Relaxed structures: Ni3Ga4 with Cu on 5 of 24 Ni sites and Al on 16 of 32 Ga sites

The cell and atoms relaxed within their starting symmetry. The learned potential PET-MAD chose the sites of any additives.

The crystal (Al16Cu5Ga16Ni19), relaxed in r2SCAN:
56
Lattice="9.8313 -0.0058 0.0024 -3.2825 9.3168 -0.0009 -3.2724 -4.6556 8.0458" pbc="T T T"
Al -1.631 4.656 0.004
Al 3.275 4.662 0.001
Ni -2.381 7.028 0.049
Al -0.003 0.007 0.066
Al 4.909 -0.011 0.072
Ni 7.366 -0.004 0.099
Ni 4.021 2.285 0.064
Al 1.598 2.389 0.095
Ga 0.06 6.904 0.122
Ga 0.071 3.432 1.878
Ga 5.019 3.624 1.907
Al 6.493 5.748 1.95
Al 1.596 5.86 1.909
Al 1.704 -1.082 1.992
Ga 3.17 1.034 1.985
Ni 5.719 1.256 1.971
Ni -2.37 3.459 2.032
Ni 4.025 5.883 2.025
Ni 5.733 8.061 1.97
Al 6.504 -1.139 2.057
Al -1.585 1.14 2.052
Ni 2.562 3.521 2.083
Ni -0.9 5.784 2.101
Ga 5.007 -0.112 3.914
Ga -0.102 0.095 3.921
Al 1.593 2.249 3.948
Cu 0.801 4.648 3.919
Al 3.325 -2.262 3.959
Cu 0.818 -2.216 3.992
Al 8.148 -2.222 4.003
Ga -3.215 2.193 4
Cu 4.105 2.224 3.956
Ni 2.457 -0.009 4.145
Ni -0.822 2.458 4.089
Ga 3.4 4.62 4.07
Ga -1.783 4.709 4.087
Ni 2.456 6.854 4.081
Ni -0.718 -1.235 6.035
Ni 4.195 -1.142 5.984
Ni 0.739 1.133 5.98
Ni 5.637 1.251 6.026
Ga 4.746 3.522 5.983
Ga -3.158 5.804 5.997
Cu -2.469 -3.387 6.082
Ga -3.2 -1.012 6.069
Al -1.683 1.05 6.055
Cu -2.494 3.402 6.088
Ga 0.14 3.536 6.06
Ga 1.471 5.762 6.055
Ga 1.746 -1.177 6.198
Ga 3.181 1.165 6.192
Ni -4.112 4.652 7.91
Ni 5.672 -2.38 7.97
Al 3.244 -2.292 8.006
Al 1.684 2.292 8
Ni -0.749 2.364 7.979
